Computed properties of K2Na2PoTe (P4/nmm)

This crystal was derived from CsNaPo (P4/nmm; itself a constructed crystal) by replacing Cs by K, then making a 2 + 2 superlattice of Po and Te (001) planes (on the ordered crystal's own axes).

How was it computed?
The geometry is from HSE06 (VASP, 450 eV cutoff) under symmetry constraints. Values from r2SCAN (VASP) and the machine-learned potential PET-MAD-S 1.6 follow a separate relaxation.

Computing times, on virtual CPUs of a shared AMD EPYC server
Method | k-points | One run
HSE06 (VASP) | 3×3×1 | 6.3 min on 4 CPUs
r2SCAN (VASP) | 5×5×2 | 4.4 min on 4 CPUs
sX-LDA (VASP) | 3×3×1 | 13 min on 2 CPUs
PET-MAD-S 1.6 | n/a | under 1 s on 1 CPU
One run is the wall time to compute the 12-atom cell from scratch, at fixed geometry with those k-points, plus any analysis of its bands, orbitals and charges, which differs between methods. Semilocal runs correct the energies, forces and stresses of HSE06 (VASP) for a coarse k-mesh, and a single run's time leaves them out.

Spin-orbit coupling is left out of the properties listed below, though the crystal holds Te. Spin-orbit coupling splits the 6p bands of Po by 2 eV or more, so the gaps, masses and densities of states of a method without it are rough. Optical values are for the mean permittivity over polarisations, from direct transitions, broadened by 0.1 eV or more, and lack excitons, local fields and phonons. They have a k-mesh of their own (8×8×4), which can leave them a few per cent off. For HSE06 they come from its own bands, often on a coarser mesh. The onset of absorption is not the band gap. In tests on known crystals, it was typically 23% too low in PBEsol and 8% too low in r2SCAN, but 9% too high with the hybrid HSE06. The HSE06 k-mesh is coarse, which can put its gap about 0.05 eV off.

Where are the atoms?
The crystal is tetragonal (P4/nmm). Its primitive cell in POSCAR format:
K2Na2PoTe
1.0
5.0994 0 0
0 5.0994 0
0 0 16.7918
Na K Te Po
4 4 2 2
Direct
0 0 0
0 0 0.5
0.5 0.5 0
0.5 0.5 0.5
0.5 0 0.1792
0.5 0 0.6693
0 0.5 0.3307
0 0.5 0.8208
0.5 0 0.3909
0 0.5 0.6091
0.5 0 0.8841
0 0.5 0.1159

What does the calculation predict?
Property | HSE06 | r2SCAN | PET-MAD-S 1.6
Band gap (eV) | 2.17 | 2.05 | n/a
Formation energy (eV/atom) | −1.059 | −1.140 | −1.159
Volume per atom (Å³) | 36.39 | 36.14 | 35.56
Onset of strong absorption (10 per μm), in eV | 3.48 | 3.33 | n/a

In HSE06 the gap is direct in this ordered cell; the valence edge is mainly Po p; the conduction edge is mainly Po s, Te s and Na s. PBEsol in the program VASP disagrees on the band gap, giving 1.44 eV.

What is known of its stability?
At 0 K, PBEsol in the program VASP finds no imaginary vibration at the zone centre.